Relaxed surfaces of Os2Sc4GeSnBa2 (Pmma)

Miller indices refer to the conventional cell with roughly a = 6.6 Å, b = 6.6 Å, c = 11.6 Å. A slab's termination, or an adsorbate's site, needn't be the most stable one. Unless it was free, the lattice is the bulk crystal's, which may come from another functional.

A (001) slab (4 Ba, 2 Ge, 4 Os, 8 Sc and 2 Sn atoms), relaxed in r2SCAN:
20
Lattice="6.6251 0 0 0 6.6307 0 0 0 24.8582" pbc="T T F"
Ba 3.313 1.658 7.923
Ba 0 4.973 7.936
Sn 3.313 4.973 8.989
Ge 0 1.658 9.225
Sc 1.643 0.013 10.921
Sc 4.982 0.013 10.921
Sc 1.643 3.302 10.921
Sc 4.982 3.302 10.921
Os 3.313 1.658 12.407
Os 0 4.973 12.404
Os 0 1.658 12.454
Os 3.313 4.973 12.451
Sc 1.643 3.329 13.937
Sc 4.982 3.329 13.937
Sc 1.643 6.617 13.937
Sc 4.982 6.617 13.937
Ge 0 4.973 15.633
Sn 3.313 1.658 15.869
Ba 0 1.658 16.922
Ba 3.313 4.973 16.935

A (001) slab with Ba4Os4Sc8Sn2 beyond the crystal's formula (16 Ba, 6 Ge, 16 Os, 32 Sc and 8 Sn atoms), relaxed in r2SCAN:
78
Lattice="9.3733 0 0 0.008 9.3733 0 0 0 36.4451" pbc="T T F"
Ba 3.689 3.686 7.774
Ba 8.022 3.698 7.752
Ba 3.705 8.019 7.752
Ba 8.038 8.031 7.775
Sn 5.859 1.172 8.926
Sn 1.177 5.858 8.926
Ge 5.863 5.858 9.232
Sc 8.217 1.177 10.95
Sc 5.867 3.524 10.924
Sc 3.529 5.864 10.924
Sc 8.197 5.853 10.923
Sc 1.184 8.216 10.95
Sc 5.86 8.192 10.923
Sc 3.501 1.166 10.95
Sc 1.169 3.5 10.95
Os 5.859 1.172 12.448
Os 3.511 3.508 12.397
Os 8.212 3.508 12.415
Os 1.177 5.858 12.448
Os 3.515 8.209 12.415
Os 8.216 8.209 12.398
Os 1.173 1.172 12.458
Os 5.863 5.858 12.453
Sc 5.836 3.521 13.941
Sc 3.526 5.833 13.941
Sc 8.2 5.883 13.941
Sc 5.89 8.195 13.941
Sc 8.203 1.146 13.95
Sc 3.516 1.198 13.95
Sc 1.201 3.515 13.95
Sc 1.153 8.202 13.95
Ge 3.518 3.515 15.702
Ge 8.208 8.201 15.699
Sn 8.206 3.514 15.849
Sn 3.521 8.203 15.849
Ba 5.859 1.172 16.915
Ba 1.177 5.858 16.915
Ba 1.173 1.172 16.994
Ba 5.862 5.857 16.965
Ba 3.519 3.516 19.48
Ba 8.204 3.516 19.53
Ba 3.523 8.201 19.53
Ba 8.208 8.201 19.451
Sn 5.86 1.171 20.596
Sn 1.176 5.859 20.596
Ge 1.173 1.172 20.746
Ge 5.863 5.858 20.743
Sc 3.491 1.178 22.504
Sc 8.228 1.171 22.495
Sc 1.181 3.49 22.504
Sc 5.855 3.54 22.504
Sc 3.545 5.852 22.504
Sc 8.181 5.859 22.495
Sc 1.178 8.228 22.495
Sc 5.865 8.176 22.495
Os 1.165 1.164 24.048
Os 5.867 1.164 24.03
Os 3.518 3.515 23.993
Os 8.205 3.515 23.997
Os 1.169 5.866 24.03
Os 5.871 5.866 24.048
Os 3.522 8.202 23.997
Os 8.208 8.202 23.987
Sc 3.521 1.181 25.522
Sc 8.197 1.157 25.495
Sc 1.184 3.52 25.522
Sc 5.852 3.51 25.521
Sc 3.515 5.849 25.521
Sc 8.213 5.873 25.495
Sc 1.164 8.196 25.495
Sc 5.88 8.208 25.495
Ge 3.518 3.515 27.213
Sn 8.204 3.515 27.519
Sn 3.522 8.201 27.519
Ba 1.343 1.342 28.67
Ba 5.676 1.355 28.693
Ba 1.359 5.675 28.693
Ba 5.692 5.687 28.671

A (001) slab with Ba4Ge2Os4Sc8 beyond the crystal's formula (16 Ba, 8 Ge, 16 Os, 32 Sc and 6 Sn atoms), relaxed in r2SCAN:
78
Lattice="9.3733 0 0 0.008 9.3733 0 0 0 36.4451" pbc="T T F"
Ba 3.523 3.51 7.923
Ba 8.189 3.499 7.9
Ba 3.537 8.217 7.901
Ba 8.204 8.207 7.923
Sn 5.859 1.172 8.942
Ge 1.173 1.171 9.228
Ge 5.863 5.859 9.228
Sc 3.505 1.166 10.936
Sc 8.214 1.177 10.936
Sc 5.867 3.526 10.936
Sc 5.86 8.191 10.936
Sc 1.168 3.516 10.981
Sc 3.52 5.865 10.981
Sc 8.207 5.851 10.981
Sc 1.186 8.201 10.981
Os 3.512 3.522 12.415
Os 8.211 3.521 12.434
Os 3.516 8.196 12.434
Os 8.215 8.195 12.415
Os 1.173 1.172 12.463
Os 5.86 1.172 12.475
Os 1.177 5.859 12.496
Os 5.863 5.859 12.463
Sc 8.203 1.147 13.957
Sc 3.516 1.197 13.958
Sc 1.201 3.508 13.975
Sc 5.837 3.515 13.957
Sc 3.527 5.832 13.976
Sc 8.199 5.885 13.975
Sc 1.152 8.209 13.976
Sc 5.891 8.202 13.958
Ge 3.523 3.51 15.711
Ge 8.204 8.207 15.711
Sn 8.202 3.512 15.853
Sn 3.525 8.205 15.854
Ba 5.859 1.172 16.935
Ba 1.177 5.859 16.939
Ba 1.173 1.172 16.996
Ba 5.863 5.858 16.996
Ba 3.518 3.515 19.449
Ba 8.208 8.201 19.449
Ba 8.204 3.515 19.506
Ba 3.522 8.201 19.51
Sn 5.856 1.168 20.591
Sn 1.18 5.861 20.592
Ge 1.177 1.166 20.734
Ge 5.858 5.863 20.734
Sc 3.491 1.172 22.487
Sc 8.229 1.164 22.469
Sc 1.182 3.488 22.47
Sc 5.854 3.542 22.469
Sc 3.544 5.858 22.488
Sc 8.18 5.866 22.47
Sc 1.178 8.226 22.488
Sc 5.865 8.176 22.487
Os 8.204 3.515 23.949
Os 1.166 1.178 24.03
Os 5.865 1.178 24.011
Os 3.518 3.515 23.982
Os 1.17 5.852 24.011
Os 5.869 5.852 24.03
Os 3.522 8.201 23.97
Os 8.208 8.201 23.982
Sc 3.521 1.182 25.509
Sc 8.195 1.172 25.464
Sc 1.174 3.522 25.464
Sc 5.861 3.508 25.464
Sc 3.514 5.847 25.509
Sc 8.213 5.857 25.464
Sc 1.167 8.196 25.509
Sc 5.876 8.207 25.509
Ge 3.518 3.514 27.217
Ge 8.208 8.202 27.217
Sn 3.522 8.202 27.503
Ba 1.177 1.166 28.522
Ba 5.844 1.156 28.544
Ba 1.192 5.874 28.545
Ba 5.858 5.863 28.522

A (001) slab with Ba4 beyond the crystal's formula (8 Ba, 2 Ge, 4 Os, 8 Sc and 2 Sn atoms), relaxed in r2SCAN:
24
Lattice="6.6251 0 0 0 6.6307 0 0 0 30.0291" pbc="T T F"
Ba 3.313 4.973 7.853
Ba 0 1.658 8.132
Ba 3.313 1.658 10.553
Ba 0 4.973 10.561
Sn 3.313 4.973 11.561
Ge 0 1.658 11.742
Sc 1.644 0.015 13.504
Sc 4.981 0.015 13.504
Sc 1.644 3.3 13.504
Sc 4.981 3.3 13.504
Os 0 1.658 15.044
Os 3.313 1.658 14.991
Os 0 4.973 14.985
Os 3.313 4.973 15.038
Sc 1.644 3.33 16.525
Sc 4.981 3.33 16.525
Sc 1.644 6.616 16.525
Sc 4.981 6.616 16.525
Ge 0 4.973 18.287
Sn 3.313 1.658 18.468
Ba 0 1.658 19.468
Ba 3.313 4.973 19.476
Ba 0 4.973 21.897
Ba 3.313 1.658 22.176
